Relaxed structures: FrRb2TaTe4

In FrRb2TaTe4, every Ta atom was replaced by V, Nb or Sb. Each began in the structure of FrRb2TaTe4, and the atoms and the lattice relaxed within its symmetry.

FrRb2TaTe4 (I-42m), relaxed in SOGGA11 (VASP):
{"group": "I-42m", "cell": {"a": 9.507, "c": 10.699}, "sites": [["Fr", "2a", 0, 0, 0], ["Rb", "4c", 0, 0.5, 0], ["Ta", "2b", 0, 0, 0.5], ["Te", "8i", 0.1617, 0.1617, 0.3588]]}

FrRb2VTe4 (I-42m), relaxed in PBEsol (VASP):
{"group": "I-42m", "cell": {"a": 8.618, "c": 9.125}, "sites": [["Fr", "2a", 0, 0, 0], ["Rb", "4c", 0, 0.5, 0], ["Te", "8i", 0.167, 0.167, 0.341], ["V", "2b", 0, 0, 0.5]]}

FrRb2VTe4 (I-42m), relaxed in r2SCAN (VASP):
{"group": "I-42m", "cell": {"a": 8.795, "c": 9.327}, "sites": [["Fr", "2a", 0, 0, 0], ["Rb", "4c", 0, 0.5, 0], ["Te", "8i", 0.165, 0.165, 0.3445], ["V", "2b", 0, 0, 0.5]]}

FrRb2VTe4 (I-42m), relaxed in SOGGA11 (VASP):
{"group": "I-42m", "cell": {"a": 9.437, "c": 10.597}, "sites": [["Fr", "2a", 0, 0, 0], ["Rb", "4c", 0, 0.5, 0], ["Te", "8i", 0.1566, 0.1566, 0.3631], ["V", "2b", 0, 0, 0.5]]}

FrRb2NbTe4 (I-42m), relaxed in PBEsol (VASP):
{"group": "I-42m", "cell": {"a": 8.704, "c": 9.219}, "sites": [["Fr", "2a", 0, 0, 0], ["Nb", "2b", 0, 0, 0.5], ["Rb", "4c", 0, 0.5, 0], ["Te", "8i", 0.1735, 0.1735, 0.3357]]}

FrRb2NbTe4 (I-42m), relaxed in r2SCAN (VASP):
{"group": "I-42m", "cell": {"a": 8.878, "c": 9.415}, "sites": [["Fr", "2a", 0, 0, 0], ["Nb", "2b", 0, 0, 0.5], ["Rb", "4c", 0, 0.5, 0], ["Te", "8i", 0.1713, 0.1713, 0.3391]]}

FrRb2NbTe4 (I-42m), relaxed in SOGGA11 (VASP):
{"group": "I-42m", "cell": {"a": 9.502, "c": 10.689}, "sites": [["Fr", "2a", 0, 0, 0], ["Nb", "2b", 0, 0, 0.5], ["Rb", "4c", 0, 0.5, 0], ["Te", "8i", 0.1613, 0.1613, 0.3593]]}

FrRb2SbTe4 (I-42m), relaxed in PBEsol (VASP):
{"group": "I-42m", "cell": {"a": 8.727, "c": 9.125}, "sites": [["Fr", "2a", 0, 0, 0], ["Rb", "4c", 0, 0.5, 0], ["Sb", "2b", 0, 0, 0.5], ["Te", "8i", 0.1831, 0.1831, 0.3282]]}

FrRb2SbTe4 (I-42m), relaxed in r2SCAN (VASP):
{"group": "I-42m", "cell": {"a": 8.906, "c": 9.357}, "sites": [["Fr", "2a", 0, 0, 0], ["Rb", "4c", 0, 0.5, 0], ["Sb", "2b", 0, 0, 0.5], ["Te", "8i", 0.1795, 0.1795, 0.3327]]}

FrRb2VTe4 (I-42m), held on the lattice of FrRb2TaTe4, relaxed in HSE06 (VASP):
{"group": "I-42m", "cell": {"a": 8.916, "c": 9.446}, "sites": [["Fr", "2a", 0, 0, 0], ["Rb", "4c", 0, 0.5, 0], ["Te", "8i", 0.1616, 0.1616, 0.3476], ["V", "2b", 0, 0, 0.5]]}

FrRb2VTe4 (I-42m), held on the lattice of FrRb2TaTe4, relaxed in PBEsol (VASP):
{"group": "I-42m", "cell": {"a": 8.711, "c": 9.228}, "sites": [["Fr", "2a", 0, 0, 0], ["Rb", "4c", 0, 0.5, 0], ["Te", "8i", 0.1654, 0.1654, 0.3428], ["V", "2b", 0, 0, 0.5]]}

FrRb2VTe4 (I-42m), held on the lattice of FrRb2TaTe4, relaxed in r2SCAN (VASP):
{"group": "I-42m", "cell": {"a": 8.878, "c": 9.421}, "sites": [["Fr", "2a", 0, 0, 0], ["Rb", "4c", 0, 0.5, 0], ["Te", "8i", 0.1636, 0.1636, 0.346], ["V", "2b", 0, 0, 0.5]]}

FrRb2VTe4 (I-42m), held on the lattice of FrRb2TaTe4, relaxed in SOGGA11 (VASP):
{"group": "I-42m", "cell": {"a": 9.508, "c": 10.702}, "sites": [["Fr", "2a", 0, 0, 0], ["Rb", "4c", 0, 0.5, 0], ["Te", "8i", 0.1556, 0.1556, 0.3645], ["V", "2b", 0, 0, 0.5]]}
